Relaxed structures from a DFT study of the reaction Al(C2H5)3* → Al(C2H5)2* + C2H5* on Al/Ni-terminated NiAl(110) precovered with 2.1 CH2CHCH2 per nm²

They can include metastable forms and reference structures, such as a clean host or a free molecule. Learned potentials proposed many of the starting structures, and made any amorphous part.

A slab (Al32C6H10Ni32), relaxed in rev-vdW-DF2 with the first 32 atoms held:
80
Lattice="9.9787 0 0 -3.3262 9.408 0 0 0 25" pbc="T T F"
Ni 0 0 6
Al 2.495 0 6
Ni 4.989 0 6
Al 7.484 0 6
Al -0.832 2.352 6
Ni 1.663 2.352 6
Al 4.158 2.352 6
Ni 6.652 2.352 6
Ni -1.663 4.704 6
Al 0.832 4.704 6
Ni 3.326 4.704 6
Al 5.821 4.704 6
Al -2.495 7.056 6
Ni 0 7.056 6
Al 2.495 7.056 6
Ni 4.989 7.056 6
Al 0.832 1.176 8.037
Ni 3.326 1.176 8.037
Al 5.821 1.176 8.037
Ni 8.316 1.176 8.037
Ni 0 3.528 8.037
Al 2.495 3.528 8.037
Ni 4.989 3.528 8.037
Al 7.484 3.528 8.037
Al -0.832 5.88 8.037
Ni 1.663 5.88 8.037
Al 4.158 5.88 8.037
Ni 6.653 5.88 8.037
Ni -1.663 8.232 8.037
Al 0.832 8.232 8.037
Ni 3.326 8.232 8.037
Al 5.821 8.232 8.037
Ni 9.965 0.001 9.992
Ni -1.656 4.703 10.041
Al 5.83 4.716 10.004
Ni 0.001 7.039 9.994
Ni 4.981 7.06 10.047
Al 7.482 7.058 10.03
Al -0.837 9.395 10.014
Ni 5.026 0.024 10.142
Ni 6.659 2.33 10.059
Al -0.808 2.381 10.055
Ni 1.671 2.388 10.127
Al 4.161 2.351 10.065
Al 0.811 4.676 10.095
Ni 3.297 4.696 10.052
Al 2.508 7.087 10.075
Al 4.137 9.383 10.114
Ni 3.269 1.109 11.922
Ni 8.354 1.221 11.917
Ni 5.046 3.604 11.92
Ni 1.66 5.885 11.928
Ni 6.653 5.887 11.95
Ni -1.679 8.219 11.969
Al 0.816 1.113 12.084
Al 7.472 3.561 12.1
Al -0.85 5.915 12.104
Al 4.175 5.861 12.086
Al 0.782 8.194 12.079
Al 5.842 8.236 12.108
Ni -0.047 3.506 12.185
Ni 3.352 8.17 12.225
Al 5.789 1.262 12.278
Al 2.587 3.5 12.27
C 5.951 0.822 14.309
C -0.125 3.316 14.32
C 3.913 8.034 14.27
C 2.713 8.77 14.276
C 2.415 3.332 14.391
C 1.126 3.959 14.377
H 1.119 5.056 14.407
H 1.79 8.211 14.474
H -0.176 2.264 14.614
H -0.999 3.901 14.619
H 3.883 6.989 14.589
H 4.834 8.556 14.55
H 6.861 1.312 14.682
H 2.449 2.274 14.674
H 5.054 1.205 14.813
H 3.24 3.924 14.799
